Relaxed surfaces of HfRuSb (F-43m)

Miller indices refer to the conventional cell with roughly a = 6.1 Å. A slab's termination, or an adsorbate's site, needn't be the most stable one. Unless it was free, the lattice is the bulk crystal's, which may come from another functional.

A (111) slab (4 Hf, 4 Ru and 4 Sb atoms), relaxed in r2SCAN with the first 6 atoms held:
12
Lattice="4.443 0 0 -2.2215 3.8478 0 0 0 27.6971" pbc="T T F"
Sb 2.222 1.283 11.128
Ru 0 0 12.035
Hf 0 2.565 12.942
Sb 0 0 14.755
Ru 0 2.565 15.662
Hf 2.222 1.283 16.569
Sb 0 2.565 7.679
Ru 2.222 1.283 8.385
Hf 0 0 9.356
Sb 0 2.565 18.379
Ru 2.222 1.283 19.248
Hf 0 0 20.041

A (100) slab (10 Hf, 10 Ru and 10 Sb atoms), relaxed in r2SCAN:
30
Lattice="6.2834 0 0 0 6.2834 0 0 0 30.7085" pbc="T T F"
Ru 1.571 4.713 7.728
Sb 3.209 0.067 9.042
Sb 6.217 3.075 9.042
Hf 3.037 3.247 9.15
Hf 0.105 6.178 9.15
Ru 1.571 1.571 10.585
Ru 4.713 4.713 10.585
Hf 3.145 0.004 12.205
Sb 6.282 0 12.232
Sb 3.143 3.142 12.232
Hf 6.28 3.137 12.205
Ru 4.713 1.571 13.764
Ru 1.571 4.713 13.762
Hf 0.002 0 15.354
Sb 3.143 0 15.354
Hf 3.14 3.142 15.354
Sb 6.282 3.142 15.354
Ru 1.571 1.571 16.947
Ru 4.713 4.713 16.944
Sb 6.282 0 18.477
Sb 3.143 3.142 18.477
Hf 6.28 3.146 18.503
Hf 3.145 6.279 18.503
Ru 4.713 1.571 20.124
Ru 1.571 4.713 20.124
Hf 0.105 0.105 21.559
Hf 3.037 3.036 21.559
Sb 6.217 3.209 21.667
Sb 3.209 6.216 21.667
Ru 1.571 1.571 22.981

A (110) slab (7 Hf, 7 Ru and 7 Sb atoms), relaxed in r2SCAN:
21
Lattice="4.443 0 0 0 6.2834 0 0 0 28.3291" pbc="T T F"
Sb 0 3.109 7.455
Ru 2.222 1.552 7.58
Hf 0 0.028 7.668
Ru 0 4.713 9.616
Hf 2.222 3.063 9.687
Sb 2.222 6.261 9.792
Hf 0 0.023 11.943
Ru 2.222 1.594 11.928
Sb 0 3.167 11.958
Sb 2.222 0.041 14.165
Hf 2.222 3.181 14.165
Ru 0 4.736 14.165
Hf 0 0.023 16.386
Ru 2.222 1.594 16.401
Sb 0 3.167 16.371
Sb 2.222 6.261 18.537
Hf 2.222 3.063 18.642
Ru 0 4.713 18.713
Hf 0 0.028 20.662
Ru 2.222 1.552 20.75
Sb 0 3.109 20.875

A (331) slab (10 Hf, 10 Ru and 10 Sb atoms), relaxed in r2SCAN with the first 12 atoms held:
30
Lattice="4.443 0 0 2.2215 9.6834 0 0 0 28.6944" pbc="T T F"
Sb 4.443 4.077 11.825
Ru 2.222 2.548 12.185
Hf 4.443 1.019 12.545
Sb 2.222 7.645 13.266
Ru 4.443 6.116 13.626
Hf 2.222 4.587 13.987
Sb 2.222 1.529 14.708
Ru 0 0 15.068
Hf 4.443 8.154 15.428
Sb 4.443 5.097 16.149
Ru 2.222 3.568 16.509
Hf 4.443 2.039 16.87
Sb 4.443 2.896 7.623
Ru 2.222 1.479 7.982
Hf 2.222 9.647 8.38
Sb 2.222 6.54 8.993
Ru 4.443 5.015 9.21
Hf 2.222 3.481 9.698
Sb 2.222 0.474 10.471
Ru 2.222 8.645 10.696
Hf 4.443 7.066 11.068
Sb 2.222 8.623 17.553
Ru 4.443 7.148 18.059
Hf 2.222 5.539 18.354
Sb 2.222 2.501 18.981
Ru 4.443 1.008 19.335
Hf 4.443 9.154 19.674
Sb 4.443 6.124 20.545
Ru 2.222 4.521 20.768
Hf 4.443 3.059 20.944
